Relaxed structures from a DFT study of these cases:
- HfCl4 adsorbed on amorphous Si3N4 with 4.3 F and 4.3 NH per nm²
- the reaction F* + HfCl4 → Cl* + HfFCl3 on amorphous Si3N4 with 4.3 F and 4.3 NH per nm²
- the reaction N-H* + HfCl4 → N-HfCl3* + HCl on amorphous Si3N4 with 4.3 F and 4.3 NH per nm²
- the reaction HfCl4 → HfCl3* + Cl* (opening one of the surface's Si-N bonds) on amorphous Si3N4 with 4.3 F and 4.3 NH per nm²

They can include metastable forms and reference structures, such as a clean host or a free molecule. Learned potentials proposed many of the starting structures, and made any amorphous part.

A slab (F5H18N41Si31), relaxed in r2SCAN+rVV10 with the first 39 atoms held:
95
Lattice="10.7284 0 0 0.5929 10.8538 0 0 0 27.5" pbc="T T F"
H 2.188 4.547 6
H 5.754 2.33 6.18
H 10.494 4.26 6.169
H 3.997 7.335 6.398
H 6.981 8.052 6.418
H 3.483 2.948 6.589
H 6.258 10.457 6.727
H 5.228 4.858 6.786
Si 1.007 4.578 6.898
H 1.956 8.568 7.009
H 10.335 1.802 7.178
N 3.734 6.919 7.282
Si 5.192 1.868 7.478
N 3.711 2.662 7.536
N 8.811 6.255 7.483
H 2.967 10.382 7.474
N 5.474 0.144 7.553
H 8.732 0.884 7.606
H 11.187 8.916 7.608
N 0.959 6.191 7.706
Si 7.428 7.49 7.714
N 8.138 0.096 7.828
Si 4.791 5.75 7.882
Si 2.231 7.385 7.867
N 10.335 8.554 8.019
N 1.193 3.546 8.276
Si 10.277 6.88 8.401
N 3.258 10.443 8.433
Si 10.619 2.415 8.501
N 6.178 6.616 8.522
Si 6.696 0.455 8.708
N 6.376 2.136 8.84
Si 2.89 3.427 8.774
Si 9.291 9.658 8.783
Si 8.696 4.95 8.914
N 7.897 8.588 8.904
N 9.094 3.269 8.985
N 3.942 4.813 9.137
N 2.371 7.853 9.543
Si 2.267 0.8 9.617
N 0.543 1.138 9.56
Si 3.481 9.263 9.637
Si 7.495 3.033 9.816
N 9.793 5.959 9.792
N 7.269 4.739 9.883
N 3.086 2.27 10.003
N 4.98 8.643 10.031
Si 6.64 8.917 10.037
Si 6.419 6.198 10.211
N 7.105 10.531 10.347
N 9.645 10.512 10.313
Si 3.922 5.096 10.827
N 3.424 10.566 10.809
Si 10.527 0.255 10.893
Si 1.954 7.072 11.111
N 7.056 7.578 11.07
N 5.007 6.293 11.238
N 2.295 5.34 11.281
N 7.786 2.449 11.419
Si 10.016 5.752 11.46
Si 8.428 10.327 11.517
Si 3.656 2.457 11.634
N 4.644 3.804 11.643
Si 4.687 7.945 11.636
N 0.96 9.678 11.62
N 11.095 7.056 11.744
N 10.495 4.11 11.83
N 3.025 7.997 12.147
N 4.747 1.269 12.22
Si 9.423 2.743 12.233
N 10.48 1.358 12.255
Si 1.427 4.244 12.345
Si 4.372 10.709 12.266
Si 10.635 8.568 12.441
N 8.953 8.859 12.376
Si 6.465 1.749 12.486
N 8.705 6.022 12.535
Si 7.918 7.51 12.507
N 2.206 2.709 12.568
H 4.986 4.093 12.553
N 5.27 9.273 12.618
N 7.378 0.384 12.888
Si 2.127 9.363 12.862
Si 1.27 1.398 13.212
H 8.635 5.407 13.335
N 2.927 10.843 13.314
H 5.511 9.124 13.59
F 6.31 2.776 13.691
F 8.975 3.044 13.731
F 1.4 4.937 13.783
F 7.032 7.562 13.837
H 7.998 10.767 13.779
N 0.857 8.788 13.88
H 0.957 8.104 14.616
F 0.795 1.78 14.669

A slab (ClF4H18N41Si31), relaxed in r2SCAN+rVV10 with the first 39 atoms held:
95
Lattice="10.7284 0 0 0.5929 10.8538 0 0 0 27.5" pbc="T T F"
H 2.188 4.547 6
H 5.754 2.33 6.18
H 10.494 4.26 6.169
H 3.997 7.335 6.398
H 6.981 8.052 6.418
H 3.483 2.948 6.589
H 6.258 10.457 6.727
H 5.228 4.858 6.786
Si 1.007 4.578 6.898
H 1.956 8.568 7.009
H 10.335 1.802 7.178
N 3.734 6.919 7.282
Si 5.192 1.868 7.478
N 3.711 2.662 7.536
N 8.811 6.255 7.483
H 2.967 10.382 7.474
N 5.474 0.144 7.553
H 8.732 0.884 7.606
H 11.187 8.916 7.608
N 0.959 6.191 7.706
Si 7.428 7.49 7.714
N 8.138 0.096 7.828
Si 4.791 5.75 7.882
Si 2.231 7.385 7.867
N 10.335 8.554 8.019
N 1.193 3.546 8.276
Si 10.277 6.88 8.401
N 3.258 10.443 8.433
Si 10.619 2.415 8.501
N 6.178 6.616 8.522
Si 6.696 0.455 8.708
N 6.376 2.136 8.84
Si 2.89 3.427 8.774
Si 9.291 9.658 8.783
Si 8.696 4.95 8.914
N 7.897 8.588 8.904
N 9.094 3.269 8.985
N 3.942 4.813 9.137
N 2.371 7.853 9.543
Si 2.266 0.8 9.617
N 0.542 1.141 9.566
Si 3.482 9.263 9.636
Si 7.495 3.032 9.814
N 9.794 5.959 9.792
N 7.269 4.739 9.882
N 3.085 2.27 10.003
N 4.98 8.641 10.03
Si 6.64 8.916 10.038
Si 6.42 6.198 10.211
N 7.105 10.531 10.347
N 9.646 10.514 10.315
Si 3.922 5.096 10.827
N 3.425 10.565 10.807
Si 10.526 0.259 10.9
Si 1.954 7.071 11.11
N 7.058 7.577 11.068
N 5.007 6.292 11.238
N 2.294 5.339 11.279
N 7.784 2.446 11.415
Si 10.016 5.754 11.46
Si 8.428 10.328 11.517
Si 3.654 2.455 11.635
N 4.64 3.803 11.645
Si 4.686 7.943 11.636
N 0.959 9.682 11.625
N 11.094 7.058 11.742
N 10.494 4.111 11.83
N 3.025 7.995 12.147
N 4.747 1.267 12.217
Si 9.418 2.748 12.232
N 10.477 1.363 12.268
Si 1.427 4.243 12.345
Si 4.375 10.706 12.262
Si 10.635 8.569 12.443
N 8.952 8.859 12.377
Si 6.463 1.748 12.484
N 8.706 6.023 12.536
Si 7.918 7.511 12.507
N 2.204 2.706 12.571
H 4.983 4.092 12.555
N 5.272 9.271 12.616
N 7.378 0.386 12.889
Si 2.128 9.361 12.864
Si 1.271 1.396 13.237
H 8.632 5.404 13.332
N 2.934 10.837 13.311
H 5.508 9.122 13.589
F 6.303 2.775 13.688
F 8.942 3.071 13.717
F 1.404 4.945 13.778
F 7.031 7.561 13.837
H 7.995 10.768 13.779
N 0.858 8.785 13.881
H 0.959 8.099 14.615
Cl 0.713 1.839 15.144
